Monoclinic Li5RhO4 from first principles

Li5RhO4 was modelled from Li5IrO4 (C2/m; itself a constructed crystal) by replacing Ir by Rh.

How was it computed?
r2SCAN: meta-GGA DFT (VASP), gave the structure
HSE06: hybrid DFT (VASP), at the r2SCAN geometry
PBEsol: plane-wave DFT (VASP), relaxed for itself

Computing times, on virtual CPUs of a shared Intel Xeon server
Method | k-points | One run
r2SCAN (VASP) | 8×8×7 | 3.7 min on 12 CPUs
PBEsol (VASP) | 8×8×7 | 2.8 min on 4 CPUs
TPSS (VASP) | 8×8×7 | 54 min on 2 CPUs
TM (VASP) | 8×8×7 | 50 min on 4 CPUs
HSE06 (VASP) | 4×4×4 | 22 min on 16 CPUs
HSE12s (VASP) | 4×4×4 | 22 min on 16 CPUs
One run is the wall time to compute the 10-atom cell from scratch, at fixed geometry with those k-points, plus any analysis of its bands, orbitals and charges, which differs between methods.

Bulk Li5RhO4 was computed with parallel spins. At its relaxed geometry under PBEsol, one antiparallel start ends about 20 meV per magnetic atom higher, and no other order was tried.

Where are the atoms?
{"space_group": "C2/m (No. 12)", "abc_angstrom": [4.691, 9.264, 4.68], "angles": [90, 103.75, 90], "sites": [["Li", "2a", 0, 0, 0], ["Li", "4g", 0, 0.2835, 0], ["Li", "4h", 0, 0.2048, 0.5], ["O", "8j", 0.2581, 0.1464, 0.2525], ["Rh", "2d", 0, 0.5, 0.5]]}

What is known of its stability?
At 0 K, the machine-learned potential MACE-MPA-0 finds no imaginary vibration in a supercell of 80 atoms.

What does the calculation predict?
Band gap (eV): r2SCAN gives 0.26, HSE06 gives 1.74, PBEsol gives 0.00
Formation energy (eV/atom): r2SCAN gives −1.785, PBEsol gives −1.628
Spin moment per atom (μB): r2SCAN gives 0.20, HSE06 gives 0.20, PBEsol gives 0.20
Volume per atom (Å³): r2SCAN gives 9.88, PBEsol gives 9.88

The r2SCAN gap is so narrow that the bands may be crossed or inverted. The hybrid HSE12s in the program VASP disagrees on the band gap, giving 2.28 eV. PBEsol+DMFT in the program w2dynamics has no result, as its Monte Carlo chains stayed in different states.